Relaxed structures: amorphous SiO2/HfO2 with an oxide layer of 75% Ag and 25% Eu

Each slab has the added oxide between SiO2 below and HfO2 above. Learned potentials melted, quenched and relaxed it. DFT then relaxed only its middle, for up to 12 steps.

A slab (Ag6Eu2Hf24O102Si24), relaxed in r2SCAN:
158
Lattice="10.5 0 0 0 10.5 0 0 0 29" pbc="T T F"
O 10.174 3.996 5.335
O 0.719 6.55 5.402
O 10.313 9.225 5.495
O 7.575 3.194 5.636
O 9.475 1.37 5.726
O 2.319 4.42 5.713
O 6.128 1.006 5.812
Si 9.132 2.937 6.043
O 4.923 3.544 5.987
Si 0.816 5 5.967
Si 0.765 8.012 6.106
O 2.261 8.677 6.166
Si 6.217 2.586 6.314
O 4.152 6.164 6.255
Si 10.264 0.127 6.379
O 5.412 8.695 6.389
Si 3.755 4.588 6.486
O 3.888 0.28 6.566
O 1.303 0.606 6.595
Si 5.433 10.312 6.707
Si 2.505 10.096 6.968
Si 4.936 7.294 7.132
O 9.269 3.171 7.647
O 0.504 5.069 7.565
O 6.242 6.45 7.579
O 0.287 7.834 7.65
O 9.679 10.195 7.842
O 6.409 2.52 7.939
O 3.454 4.271 8.049
O 8.171 8.088 8
O 6.099 10.469 8.19
Si 9.75 4.507 8.432
O 4.032 7.667 8.436
Si 9.619 8.668 8.4
O 8.523 5.543 8.558
Si 7.463 6.754 8.572
O 2.544 9.824 8.56
Si 6.594 1.3 9
Si 3.239 8.657 9.481
Si 3.265 4.23 9.655
O 7.97 1.192 9.827
O 10.289 3.895 9.822
O 2.412 2.82 9.993
O 9.777 8.595 10.005
O 5.367 1.47 10.07
O 7.046 6.916 10.099
O 2.006 5.092 10.429
O 4.588 4.654 10.47
O 2.284 7.878 10.45
O 4.093 9.617 10.546
Si 1.135 3.658 10.672
Si 5.103 0.224 11.092
O 6.569 10.033 11.299
Si 7.773 0.635 11.362
Ag 1.766 10.429 11.494
Si 7.591 6.445 11.575
Si 9.533 8.79 11.611
O 8.6 5.242 11.742
O 9.099 10.372 11.84
Si 4.941 4.998 12.067
O 8.361 7.806 12.138
O 0.815 3.256 12.167
O 7.299 1.843 12.326
O 6.16 6.052 12.267
Eu 1.763 6.692 12.275
O 0.443 8.705 12.391
O 4.721 0.957 12.487
O 5.293 3.542 12.686
O 3.666 5.676 12.787
Si 5.826 2.073 13.078
Eu 9.542 4.124 13.453
Ag 0.143 0.288 13.771
O 0.631 5.619 13.871
Ag 2.35 3.678 13.969
O 6.052 1.816 14.613
O 9.941 2.271 14.617
Ag 4.657 6.213 14.916
O 6.391 4.633 15.247
O 0.202 7.914 15.518
O 9.005 5.035 15.55
O 3.774 3.975 15.653
Ag 4.805 9.861 15.695
O 0.402 0.135 16.031
Hf 0.317 5.96 16.062
Hf 5.408 2.932 16.187
O 1.028 3.997 16.197
Si 7.576 4.827 16.334
O 4.92 7.862 16.349
O 4.147 1.253 16.373
Hf 0.159 2.117 16.457
Si 0.224 9.114 16.609
Ag 7.141 8.363 16.762
O 7.318 3.37 17.112
O 7.38 6.022 17.394
O 2.308 6.097 17.408
O 9.261 9.157 17.412
Hf 2.75 4.056 17.468
O 1.541 8.849 17.526
O 1.809 2.213 17.777
O 10.19 6.111 17.862
O 4.464 3.199 18.04
Hf 3.74 7.568 17.965
O 9.575 2.333 18.09
Hf 4.195 1.087 18.344
O 6.14 1.3 18.352
O 3.824 9.561 18.446
O 5.101 6.547 18.888
Hf 7.671 2.399 18.98
O 0.273 0.289 19.381
Hf 0.889 6.033 19.434
Hf 6.931 6.112 19.356
Hf 9.219 9.404 19.413
Hf 1.853 9.51 19.43
O 2.335 4.258 19.492
Hf 0.789 2.542 19.558
O 0.177 8.074 19.724
O 7.597 4.248 19.788
O 10.427 4.27 19.839
O 2.653 7.579 19.8
O 7.947 7.765 19.823
O 8.238 0.681 19.894
O 2.766 0.896 19.889
O 1.457 2.501 21.502
O 6.708 2.503 21.507
O 1.449 5.986 21.505
O 6.699 5.987 21.507
O 1.456 9.49 21.504
O 6.708 9.49 21.505
O 3.982 2.496 21.699
O 9.231 2.492 21.697
O 3.974 5.995 21.706
O 9.225 5.989 21.701
O 3.978 9.491 21.7
O 9.232 9.487 21.693
Hf 2.867 0.745 21.988
Hf 8.118 0.739 21.987
Hf 2.861 4.243 21.992
Hf 8.108 4.239 21.992
Hf 2.861 7.742 21.992
Hf 8.113 7.738 21.989
Hf 0.199 2.491 23.084
Hf 5.45 2.495 23.089
Hf 0.194 5.987 23.088
Hf 5.445 5.992 23.092
Hf 0.198 9.487 23.084
Hf 5.448 9.492 23.086
O 1.489 0.743 23.453
O 4.301 0.743 23.515
O 6.741 0.744 23.453
O 9.55 0.737 23.512
O 1.485 4.241 23.463
O 4.294 4.243 23.521
O 6.735 4.243 23.468
O 9.544 4.239 23.518
O 1.486 7.74 23.459
O 4.297 7.747 23.522
O 6.738 7.74 23.458
O 9.547 7.74 23.517

A slab (Ag6Eu2Hf24O102Si24), relaxed in r2SCAN:
158
Lattice="10.5 0 0 0 10.5 0 0 0 29" pbc="T T F"
O 3.506 0.895 5.282
O 6.03 0.002 5.409
O 0.724 1.404 5.432
O 8.492 1.073 5.51
O 3.828 8.836 5.721
Si 4.524 10.298 5.945
Si 2.151 1.126 6.165
Si 9.848 1.529 6.289
O 7.426 4.479 6.338
O 1.508 7.546 6.282
Si 7.138 0.727 6.355
O 4.62 3.964 6.394
O 1.972 4.996 6.491
O 9.909 5.659 6.572
O 9.697 3.078 6.696
Si 2.565 8.672 6.765
O 6.497 2.115 6.925
O 1.912 10.171 6.886
Si 6.124 3.7 6.997
Si 8.919 4.444 7.044
Si 0.924 6.165 6.956
O 2.488 2.455 7.061
Si 3.104 3.962 7.061
O 7.571 10.186 7.538
O 4.598 0.019 7.583
O 9.974 0.565 7.602
O 3.237 8.404 8.239
Si 8.942 10.105 8.42
O 6.092 4.233 8.54
O 3.309 4.565 8.526
O 0.801 6.593 8.525
O 8.658 4.427 8.662
O 9.435 8.549 8.655
Si 4.135 9.627 8.868
O 6.959 6.479 8.982
Si 7.333 4.823 9.534
Si 0.053 7.689 9.483
O 5.419 8.849 9.517
Ag 5.28 2.119 9.846
O 8.637 0.142 9.896
Si 5.995 7.362 9.919
O 3.236 10.449 9.913
Si 3.582 5.196 10.025
O 1.245 8.594 10.077
O 4.715 6.353 10.173
O 7.171 3.276 10.451
O 0.736 0.517 10.62
O 9.676 7.087 10.692
Si 1.914 9.888 10.798
O 3.936 3.858 10.928
O 2.324 5.834 10.894
O 7.738 5.427 11.043
Si 9.678 0.476 11.112
O 6.977 7.809 11.225
O 9.389 2.069 11.293
Si 8.319 6.839 11.536
Si 8.007 2.802 11.75
Ag 6.987 9.944 12.171
O 2.353 9.632 12.28
Ag 0.855 2.406 12.436
O 9.363 10.053 12.358
Si 3.594 3.411 12.481
Si 2.151 5.941 12.514
O 7.02 1.771 12.565
O 3.09 1.913 12.613
O 8.669 3.859 12.802
O 0.707 6.389 13.016
O 2.366 4.381 13.065
O 8.68 6.953 13.113
O 3.337 6.745 13.277
O 4.895 3.732 13.371
Si 9.97 6.625 14.075
Eu 2.684 0.166 14.176
Hf 5.947 2.361 14.233
Si 9.209 3.667 14.327
Ag 9.064 0.073 14.423
O 0.018 2.739 14.584
O 4.845 0.821 14.754
O 9.729 5.152 14.804
Si 3.329 7.116 14.873
O 7.852 3.064 15.012
O 2.759 8.603 15.087
O 10.313 7.685 15.21
O 0.796 10.251 15.441
O 4.676 6.793 15.705
Eu 1.681 4.052 15.785
O 2.24 6.236 15.77
O 2.465 1.9 16.026
O 5.648 2.852 16.141
O 8.958 1.016 16.428
Hf 1.128 8.531 16.531
Hf 0.429 1.261 16.798
Hf 4.389 1.269 16.866
Hf 7.51 2.352 16.972
O 0.277 3.271 17.212
O 4.065 9.927 17.209
Hf 3.935 6.316 17.503
O 6.229 1.129 17.812
O 3.221 4.405 17.753
O 7.777 3.989 17.908
O 1.313 10.269 17.88
O 2.724 7.835 17.971
O 10.318 8.284 18.126
O 5.516 6.094 18.564
O 3.502 1.474 18.764
O 10.113 1.458 18.849
O 0.194 5.496 18.788
Hf 3.265 9.622 19.02
Ag 6.702 8.288 19.072
Hf 10.241 3.604 19.152
Hf 3.379 3.301 19.429
Hf 6.904 4.903 19.502
O 8.139 6.456 19.54
Hf 10.391 10.078 19.495
Ag 6.616 0.565 19.747
Hf 9.945 7.03 19.663
O 5.208 3.718 20.024
O 4.82 9.035 19.983
O 1.52 3.442 20.064
O 8.849 8.979 20.081
O 1.519 9.08 20.116
O 8.535 3.723 20.161
O 3.304 5.1 21.692
O 6.809 5.099 21.688
O 10.319 5.099 21.692
O 3.313 10.348 21.7
O 6.817 10.35 21.701
O 10.318 10.351 21.695
O 3.316 2.572 21.892
O 6.821 2.574 21.889
O 10.319 2.573 21.894
O 3.312 7.824 21.893
O 6.814 7.823 21.884
O 10.312 7.825 21.887
Hf 1.567 3.69 22.18
Hf 5.066 3.689 22.174
Hf 8.57 3.688 22.176
Hf 1.562 8.941 22.18
Hf 5.064 8.941 22.183
Hf 8.565 8.941 22.18
Hf 3.318 1.104 23.283
Hf 6.819 1.106 23.283
Hf 10.319 1.102 23.284
Hf 3.31 6.351 23.277
Hf 6.811 6.354 23.272
Hf 10.312 6.355 23.277
O 5.059 5.06 23.642
O 8.563 5.063 23.643
O 1.569 2.253 23.71
O 5.07 2.253 23.703
O 8.568 2.254 23.71
O 1.563 5.061 23.654
O 1.559 7.503 23.707
O 5.064 7.501 23.705
O 8.56 7.503 23.704
O 1.565 10.31 23.655
O 5.067 10.311 23.656
O 8.572 10.31 23.653

A slab (Ag6Eu2Hf24O102Si24), relaxed in r2SCAN:
158
Lattice="10.5 0 0 0 10.5 0 0 0 29" pbc="T T F"
O 4.682 3.587 5.432
O 3.889 1.062 5.516
O 7.399 4.626 5.544
O 5.248 6.187 5.509
O 4.439 8.883 5.606
O 0.279 1.008 5.948
O 2.062 2.992 5.868
Si 5.783 4.693 5.927
O 9.86 3.636 6.12
Si 3.622 2.554 6.155
O 8.658 9.953 6.205
O 9.553 6.292 6.278
Si 5.192 7.603 6.304
Si 4.602 10.347 6.313
Si 0.587 2.57 6.44
Si 8.778 4.847 6.444
O 6.201 0.14 6.481
O 6.732 8.081 6.581
O 0.325 8.695 6.715
Si 10.162 10.208 6.746
Si 7.301 9.563 6.983
Si 10.303 7.266 7.369
O 5.727 4.439 7.519
O 4.367 7.405 7.674
O 3.867 2.398 7.774
O 4.069 10.345 7.858
O 8.222 4.952 7.991
O 1.017 6.368 7.985
O 0.714 2.523 8.056
O 10.142 0.188 8.3
O 9.318 7.638 8.613
O 7.586 9.566 8.586
Si 6.739 4.906 8.677
Si 4.22 1.172 8.8
Si 10.347 1.604 9.067
Si 4.479 6.776 9.147
O 8.925 2.347 9.179
O 3.179 5.786 9.305
O 6.033 6.231 9.252
Si 1.639 6.307 9.465
O 5.677 0.948 9.654
Si 8.371 8.639 9.668
O 6.85 3.857 9.888
O 1.568 7.857 9.943
O 3.139 1.381 9.96
Si 8.177 3.086 10.401
O 4.407 7.745 10.449
O 0.578 1.392 10.485
O 0.772 5.414 10.494
O 7.907 9.895 10.765
Si 6.755 0.563 10.86
O 8.387 7.541 10.875
Si 2.07 1.051 11.132
O 9.105 4.097 11.196
O 7.632 1.88 11.299
Si 1.602 8.484 11.435
O 2.189 9.963 11.396
Si 10.366 4.944 11.775
O 4.315 5.566 11.98
Si 4.143 7.17 11.995
O 0.079 8.591 11.985
O 6.021 0.409 12.344
Ag 3.091 3.815 12.327
O 2.548 7.532 12.337
Si 9.254 7.694 12.254
O 2.293 1.809 12.51
O 9.718 6.192 12.605
Ag 5.833 4.329 12.664
O 0.71 4.07 12.78
O 5.061 7.943 13.028
Ag 0.131 2.033 13.531
O 8.464 8.338 13.49
Si 6.711 1.2 13.63
O 6.899 2.817 13.708
O 8.102 0.432 14.067
Eu 4.77 9.357 14.593
O 5.501 1.066 14.747
Si 8.289 9.4 14.711
Ag 8.682 3.763 14.757
Ag 1.655 4.352 14.771
Hf 5.248 3.048 15.458
O 6.875 9.1 15.462
O 9.571 9.263 15.709
O 3.526 3.94 15.773
Ag 9.909 6.933 15.789
O 6.591 4.343 15.874
O 10.185 4.758 15.896
O 3.307 8.961 16.048
O 5.253 2.652 17.357
O 1.46 0.455 17.582
O 8.566 0.566 17.625
O 1.371 3.146 17.644
O 4.834 0.02 17.743
O 8.535 3.171 17.707
O 1.619 5.661 17.685
Eu 6.895 9.558 17.736
Hf 10.196 9.837 17.704
Hf 3.121 4.231 17.768
O 4.931 5.35 17.824
O 8.353 5.678 17.76
Hf 6.799 4.223 17.903
Hf 10.202 4.358 17.859
Hf 2.975 9.548 17.856
O 1.13 8.44 18.173
O 8.933 8.424 18.334
O 6.484 7.77 18.926
O 3.464 7.871 18.932
Hf 5 1.468 19.147
O 3.333 2.713 19.124
Hf 1.471 1.744 19.187
Hf 1.622 6.835 19.245
Hf 8.484 1.76 19.251
O 6.666 2.714 19.344
Hf 4.948 6.598 19.336
Hf 8.306 6.851 19.306
O 10.236 2.794 19.44
O 10.246 0.238 19.594
O 10.245 5.826 19.562
O 3.143 0.261 19.652
O 6.743 0.26 19.655
O 3.161 5.438 19.681
O 6.724 5.41 19.701
O 1.472 8.942 21.249
O 8.467 8.944 21.25
O 1.462 3.692 21.253
O 4.961 3.691 21.252
O 8.456 3.693 21.255
O 4.973 8.941 21.253
O 1.465 0.971 21.443
O 4.966 0.97 21.45
O 8.465 0.974 21.446
O 1.466 6.22 21.447
O 4.968 6.221 21.449
O 8.467 6.221 21.448
Hf 3.216 5.107 21.733
Hf 6.715 5.106 21.737
Hf 10.215 5.107 21.735
Hf 3.215 10.357 21.733
Hf 6.716 10.357 21.736
Hf 10.215 10.359 21.728
Hf 1.462 2.443 22.836
Hf 4.962 2.445 22.838
Hf 8.462 2.443 22.84
Hf 1.469 7.695 22.835
Hf 4.97 7.694 22.839
Hf 8.469 7.694 22.836
O 3.211 3.742 23.21
O 6.705 3.739 23.213
O 10.208 3.739 23.209
O 3.22 8.993 23.21
O 6.721 8.99 23.212
O 10.218 8.99 23.202
O 3.21 1.299 23.258
O 6.714 1.296 23.264
O 10.214 1.296 23.26
O 6.72 6.547 23.264
O 10.219 6.548 23.263
O 3.217 6.551 23.258

A slab (Ag6Eu2Hf24O102Si24), relaxed in r2SCAN:
158
Lattice="10.5 0 0 0 10.5 0 0 0 29" pbc="T T F"
O 6.951 3.549 5.405
O 6.337 0.711 5.474
O 8.089 6.135 5.73
O 4.456 2.57 5.775
O 9.718 8.455 5.787
Si 6.037 2.273 5.916
O 1.895 8.942 5.939
O 7.079 8.586 5.957
O 0.237 0.528 6.082
Si 8.378 7.651 6.322
O 2.039 2.406 6.412
Si 7.242 4.876 6.377
Si 0.393 9.435 6.381
O 4.548 9.423 6.446
Si 6.135 9.835 6.396
O 3.613 6.975 6.466
O 5.799 5.492 6.771
Si 3.227 8.515 6.794
O 9.952 2.892 6.903
Si 0.662 1.818 6.988
Si 3.451 2.865 7.031
O 3.433 4.455 7.313
Si 4.321 5.8 7.337
O 6.229 2.314 7.514
O 8.01 4.345 7.722
O 8.595 7.397 7.91
O 6.647 10.227 7.893
O 0.296 9.447 7.994
Si 8.977 3.139 8.185
O 3.767 2.085 8.448
O 2.76 8.645 8.368
Si 6.831 1.205 8.514
O 0.946 1.65 8.599
O 8.358 1.677 8.617
O 4.397 6.359 8.833
Si 1.286 8.733 9.055
O 0.512 7.299 9.232
Si 9.351 7.371 9.347
O 9.869 3.556 9.46
O 5.972 1.364 9.872
Si 4.363 1.695 9.903
Si 0.499 2.48 9.937
O 8.943 8.747 10.142
O 8.92 6.123 10.289
O 1.802 3.297 10.387
Si 4.234 6.617 10.415
O 3.656 0.385 10.49
O 1.541 9.377 10.518
O 3.772 8.125 10.745
O 4.32 3.032 10.868
O 3.142 5.502 10.917
O 10.41 1.505 11.053
O 5.584 6.364 11.231
Si 3.054 9.536 11.188
Si 2.97 3.921 11.285
Si 8.653 8.81 11.754
Ag 6.579 3.112 11.922
Si 9.093 5.985 11.926
O 7.13 8.354 12.074
Ag 1.448 6.988 12.201
O 8.962 10.27 12.332
Si 9.581 1.281 12.447
O 10.075 4.853 12.438
O 9.573 7.551 12.357
Si 6.428 6.93 12.518
O 7.613 5.786 12.578
O 8.504 2.48 12.733
O 2.719 3.703 12.82
O 3.097 9.618 12.76
O 0.084 1.522 13.675
O 5.634 7.062 13.88
O 2.02 5.944 14.079
Hf 9.71 3.704 14.164
Si 2.377 4.391 14.285
Ag 3.381 7.854 14.273
Ag 3.004 0.363 14.424
O 1.069 3.589 14.831
Ag 0.603 7.706 14.834
O 3.72 4.048 15.116
O 9.221 5.312 15.127
O 0.221 9.775 15.448
Hf 0.413 1.127 15.737
O 9.175 2.415 15.773
O 6.695 2.983 16.126
O 2.372 1.258 16.202
Eu 5.72 6.957 16.179
O 3.477 6.832 16.45
Ag 2.335 9.175 16.526
Hf 4.817 3.461 16.628
O 7.885 7.331 16.938
Si 8.062 2.761 16.981
Hf 9.463 6.001 16.999
O 0.51 7.344 17.229
O 5.829 5.097 17.322
O 0.708 4.869 17.64
O 4.688 1.761 17.66
O 8.674 4.146 17.69
O 0.219 1.308 17.76
O 7.795 1.469 18.014
Hf 2.405 6.081 17.996
O 5.654 8.313 17.965
O 3.602 4.22 18.145
Eu 2.463 1.391 18.55
O 2.485 8.265 18.559
Hf 7.625 8.019 18.824
O 9.183 9.362 18.927
O 9.25 6.667 19.046
Hf 5.862 1.131 19.128
Hf 0.402 8.178 19.137
Hf 5.272 4.951 19.281
O 4.088 10.452 19.344
Hf 9.683 0.881 19.351
Hf 10.281 4.257 19.355
O 3.926 6.416 19.426
Hf 4.314 8.47 19.408
O 1.354 3.014 19.735
O 6.117 3.046 19.695
O 6.718 9.863 19.749
O 1.039 10.148 19.707
O 9.191 2.738 19.823
O 1.239 6.366 19.756
O 6.6 6.469 19.752
O 0.035 1.212 21.348
O 0.035 4.713 21.349
O 0.036 8.212 21.35
O 5.284 1.213 21.354
O 5.285 4.712 21.355
O 5.285 8.212 21.354
O 2.562 1.208 21.55
O 2.563 4.708 21.548
O 7.811 4.709 21.549
O 2.564 8.208 21.546
O 7.811 1.208 21.55
O 7.813 8.207 21.55
Hf 1.45 2.958 21.833
Hf 6.699 2.958 21.838
Hf 1.45 6.458 21.832
Hf 6.699 6.458 21.838
Hf 1.451 9.957 21.833
Hf 6.7 9.957 21.839
Hf 4.035 1.206 22.939
Hf 9.288 1.207 22.934
Hf 4.035 4.707 22.938
Hf 9.287 4.707 22.935
Hf 4.035 8.206 22.937
Hf 9.288 8.206 22.936
O 0.082 2.959 23.305
O 5.331 2.959 23.312
O 0.083 6.46 23.307
O 5.331 6.46 23.312
O 0.082 9.961 23.306
O 5.331 9.959 23.311
O 2.89 2.958 23.36
O 8.142 2.958 23.36
O 2.889 6.457 23.36
O 8.142 6.457 23.363
O 2.89 9.957 23.361
O 8.142 9.957 23.362

A slab (Ag6Eu2Hf24O102Si24), relaxed in r2SCAN:
158
Lattice="10.5 0 0 0 10.5 0 0 0 29" pbc="T T F"
O 5.884 4.93 5.34
O 6.747 2.186 5.426
O 7.482 9.965 5.492
O 4.007 6.961 5.624
O 6.456 7.503 5.638
O 4.28 2.982 5.788
O 2.08 8.963 5.832
O 2.395 1.121 5.908
Si 5.82 3.424 5.995
O 1.711 3.65 5.992
O 1.597 6.34 5.961
Si 5.43 6.338 6.067
Si 7.099 0.85 6.292
Si 2.645 7.499 6.314
Si 7.484 8.54 6.304
Si 2.865 2.581 6.429
O 9.919 5.189 6.411
O 8.898 7.745 6.35
Si 1.023 4.974 6.603
Si 1.762 10.338 6.662
O 0.201 0.15 6.992
O 5.765 0.5 7.192
Si 9.241 6.435 7.24
O 8.332 1.097 7.312
O 6.34 3.605 7.536
O 5.428 6.012 7.682
O 7.943 5.783 7.932
O 2.886 7.628 7.918
O 7.07 8.876 7.852
O 3.097 2.569 8.028
Si 9.657 0.679 8.122
O 2.472 10.2 8.106
O 1.308 4.886 8.205
Si 6.574 5.019 8.319
O 10.321 6.966 8.362
Si 6.027 9.979 8.442
Si 3.154 8.936 8.84
O 10.076 2.051 8.917
O 4.735 9.194 8.97
O 9.421 10.006 9.211
Si 0.539 5.831 9.268
Si 3.264 2.787 9.604
O 6.576 0.342 9.69
O 6.561 4.802 9.892
O 3.692 4.286 10.023
O 4.388 1.758 10.125
O 9.892 5.083 10.123
O 1.846 2.457 10.32
O 1.589 6.425 10.315
Si 0.301 2.032 10.401
O 2.575 8.865 10.354
Si 5.777 1.235 10.776
Si 9.691 9.77 10.81
O 0.104 8.44 11.027
O 0.275 0.539 11.084
O 4.261 6.74 11.097
Si 1.586 7.839 11.098
O 6.741 2.48 11.185
Si 6.684 4.085 11.338
Si 4.031 5.213 11.324
O 10.055 2.946 11.506
Si 9.638 4.502 11.609
O 8.46 9.733 11.754
O 8.073 4.605 12.02
O 5.406 0.334 12.055
O 5.315 4.49 12.126
Ag 2.002 0.216 12.445
O 2.794 4.889 12.435
Ag 5.525 7.986 12.405
O 0.105 5.267 12.682
O 1.84 7.388 12.666
Si 1.59 5.801 13.089
Si 4.629 0.495 13.527
O 3.825 1.889 13.509
Ag 7.42 9.986 13.503
O 3.604 9.722 13.553
Eu 3.745 3.801 14.538
O 5.82 0.424 14.649
O 5.423 7.388 14.621
O 1.89 5.759 14.668
Eu 3.315 7.91 14.942
O 5.758 4.35 15.173
Ag 10.285 5.884 15.681
Hf 6.088 6.07 15.992
O 8.042 6.527 16.13
Ag 6.108 2.325 16.22
Ag 5.711 9.452 16.317
O 3.376 2.858 16.41
O 3.305 9.503 16.398
O 4.107 6.47 16.742
O 9.851 5.057 17.777
O 6.958 0.95 17.944
O 6.666 5.21 17.874
O 1.504 1.172 18.044
O 1.543 8.058 18.017
O 6.666 8.216 18.017
Hf 8.424 6.362 18.144
O 9.273 8.242 18.146
Hf 2.699 9.916 18.192
Hf 2.918 2.729 18.259
O 2.109 4.689 18.28
Hf 2.96 6.567 18.418
Hf 7.96 9.786 18.471
O 4.037 0.834 18.797
O 3.903 8.494 19.009
O 4.714 3.194 19.08
Hf 5.805 1.411 19.549
O 9.832 2.974 19.532
Hf 0.374 4.684 19.508
Hf 5.95 4.66 19.631
O 4.539 6.138 19.614
Hf 0.281 8.149 19.62
O 9.525 10.275 19.573
Hf 0.336 1.339 19.709
Hf 5.616 7.921 19.707
O 9.729 6.404 19.855
O 1.821 2.865 20.125
O 7.073 6.449 20.094
O 1.718 6.539 20.117
O 1.6 9.875 20.07
O 6.707 9.895 20.06
O 6.974 2.955 20.154
O 0.541 1.201 21.747
O 5.792 1.199 21.75
O 0.539 8.187 21.747
O 5.79 8.189 21.745
O 0.537 4.689 21.758
O 5.788 4.688 21.752
O 3.065 1.192 21.938
O 8.316 1.195 21.946
O 3.061 8.185 21.936
O 8.313 8.193 21.943
O 3.062 4.688 21.952
O 8.313 4.692 21.955
Hf 1.946 2.939 22.237
Hf 7.197 2.942 22.239
Hf 1.945 6.436 22.237
Hf 7.197 6.441 22.234
Hf 1.95 9.939 22.224
Hf 7.2 9.943 22.233
Hf 4.531 1.188 23.329
Hf 9.785 1.192 23.332
Hf 4.533 4.686 23.334
Hf 9.781 4.691 23.341
Hf 4.53 8.186 23.324
Hf 9.781 8.192 23.33
O 0.573 2.938 23.711
O 5.821 2.94 23.709
O 0.572 6.443 23.708
O 5.821 6.44 23.701
O 0.573 9.943 23.692
O 3.383 9.936 23.75
O 5.821 9.94 23.696
O 3.382 2.934 23.763
O 8.634 2.941 23.768
O 3.383 6.441 23.76
O 8.632 6.447 23.762
O 8.634 9.942 23.761

A slab (Ag6Eu2Hf24O102Si24), relaxed in r2SCAN:
158
Lattice="10.5 0 0 0 10.5 0 0 0 29" pbc="T T F"
O 0.84 8.941 5.376
O 9.098 7.178 5.618
O 3.725 9.862 5.639
O 5.346 7.885 5.695
O 6.382 10.398 5.83
O 1.665 0.791 5.943
O 8.989 4.465 5.88
O 8.192 1.866 6.036
O 2.261 3.598 6.107
O 4.191 5.452 6.071
O 6.791 5.821 6.096
Si 2.143 9.735 6.08
Si 9.937 8.491 6.155
O 8.937 9.77 6.245
Si 5.168 9.394 6.263
Si 8.383 5.905 6.365
Si 7.77 0.373 6.544
Si 5.375 6.476 6.494
Si 1.586 2.216 6.705
Si 9.028 3.075 6.732
O 0.037 2.566 6.911
Si 2.922 4.879 6.899
O 1.899 6.135 7.138
O 2.336 8.826 7.441
O 10.449 7.977 7.609
Si 1.474 7.513 7.918
O 5.347 9.317 7.891
O 8.534 5.994 7.99
O 7.542 0.557 8.139
O 2.355 1.893 8.091
O 5.153 6.781 8.091
O 8.458 3.424 8.23
O 3.437 4.273 8.33
Si 5.214 8.133 9.006
Si 2.932 2.97 9.145
Si 8.52 4.809 9.101
O 1.607 7.201 9.491
Si 8.234 10.399 9.536
O 9.818 0.324 9.631
O 3.808 8.513 9.732
O 8.216 8.745 9.794
O 4.078 2.179 9.968
O 7.614 5.8 10.129
O 1.82 3.498 10.173
O 9.682 4.467 10.223
O 6.018 7.844 10.344
O 1.575 9.63 10.444
Si 2.411 8.248 10.466
Si 7.546 7.411 10.634
O 7.404 0.753 10.654
Si 0.3 10.492 10.918
O 0.989 1.371 11.477
Si 4.457 2.175 11.534
Si 1.652 2.799 11.62
O 5.957 2.826 11.625
Si 7.309 1.877 11.8
Si 9.54 4.128 11.816
O 8.624 2.796 11.904
O 2.556 7.599 11.935
O 9.931 9.843 12.07
O 7.788 7.384 12.224
O 4.624 0.728 12.267
O 3.15 2.867 12.289
Ag 1.625 5.788 12.314
O 0.601 3.8 12.379
O 9.116 5.241 12.86
Ag 10.205 7.742 12.906
Ag 4.346 8.184 13.038
O 7.076 1.102 13.211
Si 5.55 0.686 13.628
Ag 9.696 0.433 13.861
Hf 7.847 6.3 14.056
O 5.527 9.711 14.233
O 5.039 1.803 14.693
O 7.066 4.428 14.718
O 8.432 8.256 14.671
O 6.067 7.03 14.896
O 0.635 8.544 14.969
O 3.169 7.519 15.194
O 9.283 1.647 15.534
O 9.105 5.948 15.63
Hf 5.703 3.399 15.716
Hf 6.848 9.001 15.695
Si 1.869 8.122 15.91
O 4.203 4.72 15.975
Ag 3.68 0.539 16.287
Eu 9.031 3.757 16.267
Hf 4.672 6.752 16.265
Hf 9.652 7.833 16.371
O 7.346 0.218 16.701
O 1.074 6.903 16.744
Si 8.931 0.724 16.839
O 5.257 8.706 16.932
O 2.28 9.256 17.019
O 9.77 9.85 17.011
O 7.748 7.932 17.119
O 7.051 3.285 17.208
O 4.628 2.586 17.385
O 1.609 2.865 17.37
Hf 3.217 3.982 17.794
O 5.731 6.066 17.843
O 9.353 1.791 18.034
O 3.095 6.051 18.026
O 9.922 4.55 18.224
O 9.793 7.269 18.437
O 4.158 0.22 18.663
Hf 0.952 6.217 18.659
Eu 7.914 6.172 18.689
Hf 5.724 9.533 18.796
Hf 0.434 2.683 18.914
Hf 5.971 2.777 18.95
Hf 2.539 9.669 19.004
O 4.137 8.262 19.29
Ag 9.394 9.551 19.261
O 4.413 4.179 19.371
O 1.389 0.872 19.493
O 6.576 0.885 19.485
O 1.618 4.368 19.498
Hf 4.633 6.329 19.471
O 6.946 4.356 19.628
O 6.583 7.802 19.613
O 1.557 7.913 19.568
O 3.004 2.648 21.17
O 8.252 2.659 21.161
O 8.255 6.145 21.161
O 3.006 6.154 21.168
O 8.25 9.647 21.16
O 3.002 9.65 21.169
O 0.478 2.652 21.355
O 5.726 2.652 21.356
O 0.481 6.153 21.36
O 5.729 6.151 21.354
O 0.476 9.652 21.355
O 5.724 9.652 21.357
Hf 6.842 0.902 21.644
Hf 6.849 4.402 21.647
Hf 6.844 7.902 21.643
Hf 1.595 0.902 21.651
Hf 1.598 4.402 21.652
Hf 1.597 7.903 21.653
Hf 9.51 2.651 22.745
Hf 4.266 6.15 22.75
Hf 9.51 6.149 22.747
Hf 9.508 9.65 22.744
Hf 4.263 2.65 22.752
Hf 4.26 9.65 22.752
O 2.969 0.9 23.123
O 8.219 0.903 23.109
O 2.974 4.403 23.122
O 8.222 4.403 23.122
O 2.972 7.903 23.125
O 8.22 7.899 23.113
O 0.159 0.901 23.173
O 5.412 0.901 23.176
O 0.163 4.399 23.175
O 5.416 4.401 23.174
O 0.161 7.903 23.177
O 5.414 7.9 23.173
